Relaxed structures from a DFT study of atomic H adsorbed on Rh(111) precovered with 13.9 H per nm²

They can include metastable forms and reference structures, such as a clean host or a free molecule. Learned potentials proposed many of the starting structures, and made any amorphous part.

A slab (H14Rh64), relaxed in rev-vdW-DF2 with the first 32 atoms held:
78
Lattice="10.7803 0 0 -5.3901 9.336 0 0 0 22.5" pbc="T T F"
Rh 0 1.556 6
Rh 2.695 1.556 6
Rh 5.39 1.556 6
Rh 8.085 1.556 6
Rh -1.347 3.89 6
Rh 1.347 3.89 6
Rh 4.043 3.89 6
Rh 6.738 3.89 6
Rh -2.695 6.224 6
Rh 0 6.224 6
Rh 2.695 6.224 6
Rh 5.39 6.224 6
Rh -4.043 8.558 6
Rh -1.348 8.558 6
Rh 1.348 8.558 6
Rh 4.043 8.558 6
Rh 1.347 0.778 8.2
Rh 4.043 0.778 8.2
Rh 6.738 0.778 8.2
Rh 9.433 0.778 8.2
Rh 0 3.112 8.2
Rh 2.695 3.112 8.2
Rh 5.39 3.112 8.2
Rh 8.085 3.112 8.2
Rh -1.347 5.446 8.2
Rh 1.347 5.446 8.2
Rh 4.043 5.446 8.2
Rh 6.738 5.446 8.2
Rh -2.695 7.78 8.2
Rh 0 7.78 8.2
Rh 2.695 7.78 8.2
Rh 5.39 7.78 8.2
Rh -1.349 2.335 10.358
Rh 1.351 2.335 10.364
Rh 4.042 2.334 10.376
Rh 6.733 2.334 10.366
Rh -2.698 4.672 10.366
Rh 0.001 4.673 10.364
Rh 2.695 4.67 10.372
Rh 5.389 4.669 10.374
Rh -4.043 7.003 10.376
Rh -1.348 7.005 10.373
Rh 1.346 7.003 10.374
Rh 4.041 7.001 10.372
Rh -2.692 9.334 10.372
Rh -0.003 9.335 10.373
Rh 2.692 9.333 10.364
Rh 5.391 9.333 10.364
Rh -0.031 1.574 12.572
Rh 2.666 1.57 12.6
Rh 5.395 1.569 12.601
Rh 8.095 1.571 12.57
Rh -1.356 3.873 12.569
Rh 1.319 3.888 12.567
Rh 4.031 3.897 12.608
Rh 6.745 3.885 12.567
Rh -2.704 6.213 12.601
Rh -0.013 6.214 12.603
Rh 2.683 6.231 12.609
Rh 5.378 6.231 12.609
Rh -4.07 8.576 12.6
Rh -1.361 8.566 12.598
Rh 1.349 8.574 12.603
Rh 4.03 8.583 12.567
H 1.323 0.792 13.578
H 4.038 0.783 13.563
H 6.745 0.793 13.577
H 9.427 2.339 13.6
H 2.674 3.116 13.571
H 5.402 3.114 13.569
H -1.356 5.431 13.577
H 1.329 5.44 13.573
H 4.037 5.449 13.585
H 6.742 5.434 13.569
H -2.702 7.781 13.563
H -0.008 7.784 13.564
H 2.691 7.799 13.573
H 5.377 7.796 13.571

A slab (H14Rh64), relaxed in rev-vdW-DF2 with the first 32 atoms held:
78
Lattice="10.7803 0 0 -5.3901 9.336 0 0 0 22.5" pbc="T T F"
Rh 0 1.556 6
Rh 2.695 1.556 6
Rh 5.39 1.556 6
Rh 8.085 1.556 6
Rh -1.347 3.89 6
Rh 1.347 3.89 6
Rh 4.043 3.89 6
Rh 6.738 3.89 6
Rh -2.695 6.224 6
Rh 0 6.224 6
Rh 2.695 6.224 6
Rh 5.39 6.224 6
Rh -4.043 8.558 6
Rh -1.348 8.558 6
Rh 1.348 8.558 6
Rh 4.043 8.558 6
Rh 1.347 0.778 8.2
Rh 4.043 0.778 8.2
Rh 6.738 0.778 8.2
Rh 9.433 0.778 8.2
Rh 0 3.112 8.2
Rh 2.695 3.112 8.2
Rh 5.39 3.112 8.2
Rh 8.085 3.112 8.2
Rh -1.347 5.446 8.2
Rh 1.347 5.446 8.2
Rh 4.043 5.446 8.2
Rh 6.738 5.446 8.2
Rh -2.695 7.78 8.2
Rh 0 7.78 8.2
Rh 2.695 7.78 8.2
Rh 5.39 7.78 8.2
Rh 2.691 0.003 10.373
Rh 5.388 0.005 10.363
Rh 8.088 0.004 10.37
Rh 10.779 0 10.375
Rh 1.346 2.331 10.372
Rh 4.042 2.334 10.372
Rh 6.739 2.336 10.372
Rh 9.431 2.333 10.373
Rh -0.003 4.664 10.363
Rh 2.698 4.665 10.363
Rh 5.392 4.668 10.372
Rh 8.082 4.667 10.372
Rh -1.353 7.003 10.364
Rh 1.35 7.005 10.353
Rh 4.047 7.005 10.37
Rh 6.735 7.003 10.374
Rh 0.017 6.244 12.541
Rh 5.38 1.547 12.596
Rh -0.011 1.563 12.605
Rh 2.684 1.562 12.606
Rh 8.073 1.561 12.603
Rh -1.343 3.905 12.604
Rh 1.334 3.928 12.572
Rh 4.017 3.905 12.596
Rh 6.727 3.898 12.598
Rh -2.687 6.236 12.603
Rh 2.643 6.222 12.567
Rh 5.376 6.231 12.601
Rh -1.33 8.545 12.571
Rh 1.31 8.535 12.568
Rh -4.051 8.563 12.605
Rh 4.024 8.561 12.608
H 1.345 0.779 13.581
H 4.049 0.764 13.566
H 6.718 0.76 13.562
H 9.422 0.783 13.583
H 0.002 3.133 13.572
H 2.682 3.132 13.568
H 5.38 3.113 13.561
H 8.078 3.121 13.573
H -1.323 5.467 13.562
H 4.012 5.451 13.56
H 6.737 5.452 13.57
H -2.677 7.781 13.569
H 2.651 7.763 13.56
H 5.385 7.782 13.58

A slab (H14Rh64), relaxed in rev-vdW-DF2 with the first 32 atoms held:
78
Lattice="10.7803 0 0 -5.3901 9.336 0 0 0 22.5" pbc="T T F"
Rh 0 1.556 6
Rh 2.695 1.556 6
Rh 5.39 1.556 6
Rh 8.085 1.556 6
Rh -1.347 3.89 6
Rh 1.347 3.89 6
Rh 4.043 3.89 6
Rh 6.738 3.89 6
Rh -2.695 6.224 6
Rh 0 6.224 6
Rh 2.695 6.224 6
Rh 5.39 6.224 6
Rh -4.043 8.558 6
Rh -1.348 8.558 6
Rh 1.348 8.558 6
Rh 4.043 8.558 6
Rh 1.347 0.778 8.2
Rh 4.043 0.778 8.2
Rh 6.738 0.778 8.2
Rh 9.433 0.778 8.2
Rh 0 3.112 8.2
Rh 2.695 3.112 8.2
Rh 5.39 3.112 8.2
Rh 8.085 3.112 8.2
Rh -1.347 5.446 8.2
Rh 1.347 5.446 8.2
Rh 4.043 5.446 8.2
Rh 6.738 5.446 8.2
Rh -2.695 7.78 8.2
Rh 0 7.78 8.2
Rh 2.695 7.78 8.2
Rh 5.39 7.78 8.2
Rh 1.348 2.334 10.362
Rh 4.041 2.333 10.363
Rh 6.737 2.334 10.362
Rh 9.431 2.333 10.363
Rh -2.696 4.673 10.371
Rh -0.001 4.671 10.364
Rh 2.694 4.673 10.371
Rh 5.389 4.671 10.364
Rh -4.043 7.004 10.373
Rh -1.349 7.004 10.372
Rh 1.347 7.004 10.374
Rh 4.041 7.003 10.372
Rh -2.695 9.333 10.371
Rh -0.001 9.332 10.372
Rh 2.695 9.333 10.371
Rh 5.389 9.332 10.372
Rh -0.011 1.594 12.57
Rh 2.683 1.576 12.596
Rh 5.379 1.594 12.569
Rh 8.074 1.576 12.597
Rh -1.333 3.881 12.574
Rh 1.314 3.881 12.572
Rh 4.057 3.881 12.575
Rh 6.704 3.881 12.572
Rh -2.705 6.225 12.609
Rh -0.01 6.215 12.6
Rh 2.686 6.225 12.607
Rh 5.38 6.215 12.6
Rh -4.056 8.568 12.603
Rh -1.359 8.566 12.603
Rh 1.334 8.569 12.604
Rh 4.032 8.566 12.602
H 1.337 0.802 13.563
H 4.041 0.8 13.56
H 6.729 0.802 13.564
H 9.431 0.803 13.561
H 2.691 3.114 13.56
H 8.077 3.112 13.559
H -1.344 5.434 13.572
H 1.334 5.432 13.57
H 4.049 5.432 13.572
H 6.726 5.433 13.57
H -2.702 7.783 13.58
H -0.006 7.778 13.572
H 2.685 7.783 13.58
H 5.383 7.778 13.571

A slab (H14Rh64), relaxed in rev-vdW-DF2 with the first 32 atoms held:
78
Lattice="10.7803 0 0 -5.3901 9.336 0 0 0 22.5" pbc="T T F"
Rh 0 1.556 6
Rh 2.695 1.556 6
Rh 5.39 1.556 6
Rh 8.085 1.556 6
Rh -1.347 3.89 6
Rh 1.347 3.89 6
Rh 4.043 3.89 6
Rh 6.738 3.89 6
Rh -2.695 6.224 6
Rh 0 6.224 6
Rh 2.695 6.224 6
Rh 5.39 6.224 6
Rh -4.043 8.558 6
Rh -1.348 8.558 6
Rh 1.348 8.558 6
Rh 4.043 8.558 6
Rh 1.347 0.778 8.2
Rh 4.043 0.778 8.2
Rh 6.738 0.778 8.2
Rh 9.433 0.778 8.2
Rh 0 3.112 8.2
Rh 2.695 3.112 8.2
Rh 5.39 3.112 8.2
Rh 8.085 3.112 8.2
Rh -1.347 5.446 8.2
Rh 1.347 5.446 8.2
Rh 4.043 5.446 8.2
Rh 6.738 5.446 8.2
Rh -2.695 7.78 8.2
Rh 0 7.78 8.2
Rh 2.695 7.78 8.2
Rh 5.39 7.78 8.2
Rh 2.692 0 10.373
Rh -1.345 2.336 10.363
Rh 1.347 2.334 10.375
Rh 4.036 2.337 10.372
Rh 6.733 2.336 10.354
Rh -2.695 4.673 10.364
Rh 0.002 4.671 10.371
Rh 2.693 4.668 10.376
Rh 5.384 4.672 10.372
Rh -1.348 7.002 10.372
Rh 1.346 6.998 10.371
Rh 4.042 7.001 10.374
Rh 6.736 7.003 10.373
Rh -5.389 9.335 10.372
Rh -0.005 9.333 10.364
Rh 2.694 9.332 10.363
Rh 8.047 1.578 12.542
Rh -0.031 1.571 12.604
Rh 2.687 1.562 12.6
Rh 5.422 1.55 12.567
Rh -1.384 3.881 12.572
Rh 1.333 3.896 12.605
Rh 4.041 3.89 12.606
Rh 6.758 3.865 12.568
Rh -2.706 6.216 12.598
Rh -0.011 6.23 12.607
Rh 2.682 6.232 12.605
Rh 5.38 6.227 12.6
Rh -4.056 8.565 12.596
Rh -1.347 8.571 12.598
Rh 1.337 8.593 12.572
Rh 4.013 8.577 12.603
H 1.338 0.783 13.569
H 4.061 0.784 13.56
H 9.396 0.798 13.564
H -0.025 3.115 13.573
H 2.695 3.112 13.578
H 5.421 3.093 13.559
H -1.371 5.437 13.571
H 1.342 5.449 13.584
H 4.042 5.445 13.578
H 6.741 5.426 13.56
H -2.7 7.782 13.563
H -0.004 7.804 13.571
H 2.679 7.8 13.572
H 5.381 7.785 13.568

A slab (H15Rh64), relaxed in rev-vdW-DF2 with the first 32 atoms held:
79
Lattice="10.7803 0 0 -5.3901 9.336 0 0 0 20" pbc="T T F"
Rh 0 1.556 6
Rh 2.695 1.556 6
Rh 5.39 1.556 6
Rh 8.085 1.556 6
Rh -1.347 3.89 6
Rh 1.347 3.89 6
Rh 4.043 3.89 6
Rh 6.738 3.89 6
Rh -2.695 6.224 6
Rh 0 6.224 6
Rh 2.695 6.224 6
Rh 5.39 6.224 6
Rh -4.043 8.558 6
Rh -1.348 8.558 6
Rh 1.348 8.558 6
Rh 4.043 8.558 6
Rh 1.347 0.778 8.2
Rh 4.043 0.778 8.2
Rh 6.738 0.778 8.2
Rh 9.433 0.778 8.2
Rh 0 3.112 8.2
Rh 2.695 3.112 8.2
Rh 5.39 3.112 8.2
Rh 8.085 3.112 8.2
Rh -1.347 5.446 8.2
Rh 1.347 5.446 8.2
Rh 4.043 5.446 8.2
Rh 6.738 5.446 8.2
Rh -2.695 7.78 8.2
Rh 0 7.78 8.2
Rh 2.695 7.78 8.2
Rh 5.39 7.78 8.2
Rh 0 0 10.372
Rh 2.694 0.001 10.373
Rh 5.389 0.002 10.371
Rh 8.086 0.002 10.371
Rh 1.346 2.331 10.37
Rh 4.043 2.333 10.371
Rh 6.738 2.334 10.372
Rh 9.431 2.333 10.371
Rh -0.003 4.667 10.362
Rh 2.697 4.667 10.362
Rh 5.392 4.668 10.371
Rh 8.083 4.669 10.371
Rh -4.043 7.003 10.373
Rh -1.351 7.004 10.371
Rh 1.347 7.005 10.362
Rh 4.045 7.005 10.37
Rh -0.01 1.564 12.604
Rh 2.682 1.566 12.603
Rh 5.379 1.562 12.598
Rh 8.074 1.563 12.6
Rh -1.345 3.903 12.599
Rh 1.337 3.926 12.569
Rh 4.018 3.905 12.599
Rh 6.727 3.897 12.598
Rh -2.702 6.23 12.603
Rh 0.017 6.214 12.57
Rh 2.659 6.215 12.569
Rh 5.375 6.231 12.603
Rh 1.338 8.549 12.599
Rh -4.053 8.564 12.602
Rh -1.356 8.561 12.603
Rh 4.031 8.562 12.604
H 1.343 0.781 13.581
H 4.04 0.78 13.577
H 6.732 0.776 13.571
H 9.424 0.783 13.58
H 0.003 3.133 13.569
H 2.682 3.133 13.57
H 5.382 3.117 13.569
H 8.084 3.118 13.571
H -1.331 5.447 13.568
H 4.019 5.447 13.57
H 6.735 5.448 13.577
H -2.695 7.78 13.579
H 0.008 7.765 13.568
H 2.679 7.767 13.569
H 5.386 7.783 13.581

A slab (H15Rh64), relaxed in rev-vdW-DF2 with the first 32 atoms held:
79
Lattice="10.7803 0 0 -5.3901 9.336 0 0 0 20" pbc="T T F"
Rh 0 1.556 6
Rh 2.695 1.556 6
Rh 5.39 1.556 6
Rh 8.085 1.556 6
Rh -1.347 3.89 6
Rh 1.347 3.89 6
Rh 4.043 3.89 6
Rh 6.738 3.89 6
Rh -2.695 6.224 6
Rh 0 6.224 6
Rh 2.695 6.224 6
Rh 5.39 6.224 6
Rh -4.043 8.558 6
Rh -1.348 8.558 6
Rh 1.348 8.558 6
Rh 4.043 8.558 6
Rh 1.347 0.778 8.2
Rh 4.043 0.778 8.2
Rh 6.738 0.778 8.2
Rh 9.433 0.778 8.2
Rh 0 3.112 8.2
Rh 2.695 3.112 8.2
Rh 5.39 3.112 8.2
Rh 8.085 3.112 8.2
Rh -1.347 5.446 8.2
Rh 1.347 5.446 8.2
Rh 4.043 5.446 8.2
Rh 6.738 5.446 8.2
Rh -2.695 7.78 8.2
Rh 0 7.78 8.2
Rh 2.695 7.78 8.2
Rh 5.39 7.78 8.2
Rh 2.696 -0.001 10.362
Rh 5.391 0 10.371
Rh 8.083 0.001 10.371
Rh 10.777 -0.001 10.362
Rh 1.347 2.337 10.362
Rh 4.045 2.337 10.37
Rh 6.736 2.335 10.373
Rh 9.428 2.337 10.371
Rh -2.696 4.669 10.373
Rh -0.002 4.67 10.371
Rh 2.695 4.67 10.371
Rh 5.389 4.668 10.372
Rh -1.347 7.001 10.372
Rh 1.347 7.002 10.372
Rh 4.041 7.001 10.371
Rh 6.736 6.999 10.37
Rh 0.017 1.547 12.57
Rh 2.657 1.548 12.569
Rh 5.375 1.563 12.603
Rh 8.078 1.562 12.603
Rh -1.356 3.894 12.603
Rh 1.338 3.882 12.598
Rh 4.03 3.895 12.604
Rh 6.726 3.897 12.602
Rh -2.709 6.234 12.603
Rh -0.012 6.231 12.598
Rh 2.683 6.231 12.6
Rh 5.38 6.233 12.604
Rh -4.054 8.595 12.569
Rh -1.374 8.573 12.598
Rh 1.336 8.565 12.597
Rh 4.045 8.571 12.599
H 4.018 0.78 13.57
H 6.734 0.78 13.577
H 9.449 0.779 13.568
H 0.007 3.098 13.568
H 2.678 3.099 13.569
H 5.385 3.115 13.581
H 8.084 3.113 13.579
H -1.351 5.448 13.577
H 1.341 5.444 13.571
H 6.733 5.449 13.581
H 4.033 5.451 13.581
H -2.709 7.801 13.57
H -0.009 7.785 13.569
H 2.693 7.786 13.571
H 5.392 7.802 13.569
